Relaxed structures: BeHgGeSe4

In BeHgGeSe4, every Se atom was replaced by S or Te. Each began in the structure of BeHgGeSe4, and the atoms and the lattice relaxed within its symmetry.

BeHgGeSe4 (I-4), relaxed in HISS:
{"group": "I-4", "cell": {"a": 5.674, "c": 10.373}, "sites": [["Be", "2d", 0, 0.5, 0.75], ["Ge", "2b", 0, 0, 0.5], ["Hg", "2a", 0, 0, 0], ["Se", "8g", 0.2201, 0.2354, 0.6434]]}

BeHgGeS4 (I-4), relaxed in PBEsol:
{"group": "I-4", "cell": {"a": 5.428, "c": 9.706}, "sites": [["Be", "2d", 0, 0.5, 0.75], ["Ge", "2b", 0, 0, 0.5], ["Hg", "2a", 0, 0, 0], ["S", "8g", 0.2156, 0.2371, 0.645]]}

BeHgGeS4 (I-4), relaxed in r2SCAN:
{"group": "I-4", "cell": {"a": 5.498, "c": 9.747}, "sites": [["Be", "2d", 0, 0.5, 0.75], ["Ge", "2b", 0, 0, 0.5], ["Hg", "2a", 0, 0, 0], ["S", "8g", 0.2097, 0.2387, 0.6424]]}

BeHgGeS4 (I-4), relaxed in HISS:
{"group": "I-4", "cell": {"a": 5.46, "c": 9.727}, "sites": [["Be", "2d", 0, 0.5, 0.75], ["Ge", "2b", 0, 0, 0.5], ["Hg", "2a", 0, 0, 0], ["S", "8g", 0.2088, 0.2402, 0.6405]]}

BeHgGeTe4 (I-4), relaxed in PBEsol:
{"group": "I-4", "cell": {"a": 5.999, "c": 11.388}, "sites": [["Be", "2d", 0, 0.5, 0.75], ["Ge", "2b", 0, 0, 0.5], ["Hg", "2a", 0, 0, 0], ["Te", "8g", 0.231, 0.7607, 0.3516]]}

BeHgGeTe4 (I-4), relaxed in r2SCAN:
{"group": "I-4", "cell": {"a": 6.107, "c": 11.497}, "sites": [["Be", "2d", 0, 0.5, 0.75], ["Ge", "2b", 0, 0, 0.5], ["Hg", "2a", 0, 0, 0], ["Te", "8g", 0.2323, 0.2344, 0.6449]]}

BeHgGeTe4 (I-4), relaxed in HISS:
{"group": "I-4", "cell": {"a": 6.052, "c": 11.449}, "sites": [["Be", "2d", 0, 0.5, 0.75], ["Ge", "2b", 0, 0, 0.5], ["Hg", "2a", 0, 0, 0], ["Te", "8g", 0.232, 0.2342, 0.6436]]}

BeHgGeS4 (I-4), held on the lattice of BeHgGeSe4, relaxed in HSE06:
{"group": "I-4", "cell": {"a": 5.715, "c": 10.406}, "sites": [["Be", "2d", 0, 0.5, 0.75], ["Ge", "2b", 0, 0, 0.5], ["Hg", "2a", 0, 0, 0], ["S", "8g", 0.1936, 0.2503, 0.6324]]}

BeHgGeS4 (I-4), held on the lattice of BeHgGeSe4, relaxed in PBEsol:
{"group": "I-4", "cell": {"a": 5.643, "c": 10.331}, "sites": [["Be", "2d", 0, 0.5, 0.75], ["Ge", "2b", 0, 0, 0.5], ["Hg", "2a", 0, 0, 0], ["S", "8g", 0.2003, 0.2479, 0.6359]]}

BeHgGeS4 (I-4), held on the lattice of BeHgGeSe4, relaxed in r2SCAN:
{"group": "I-4", "cell": {"a": 5.72, "c": 10.394}, "sites": [["Be", "2d", 0, 0.5, 0.75], ["Ge", "2b", 0, 0, 0.5], ["Hg", "2a", 0, 0, 0], ["S", "8g", 0.1947, 0.2481, 0.6336]]}

BeHgGeS4 (I-4), held on the lattice of BeHgGeSe4, relaxed in HISS:
{"group": "I-4", "cell": {"a": 5.673, "c": 10.372}, "sites": [["Be", "2d", 0, 0.5, 0.75], ["Ge", "2b", 0, 0, 0.5], ["Hg", "2a", 0, 0, 0], ["S", "8g", 0.1938, 0.2501, 0.6312]]}
